Relaxed crystal structures

ScMnRh2 (Fm-3m), relaxed in r2SCAN:
{"group": "Fm-3m", "cell": {"a": 6.244}, "sites": [["Rh", "8c", 0.25, 0.25, 0.25], ["Mn", "4a", 0, 0, 0], ["Sc", "4b", 0.5, 0.5, 0.5]]}
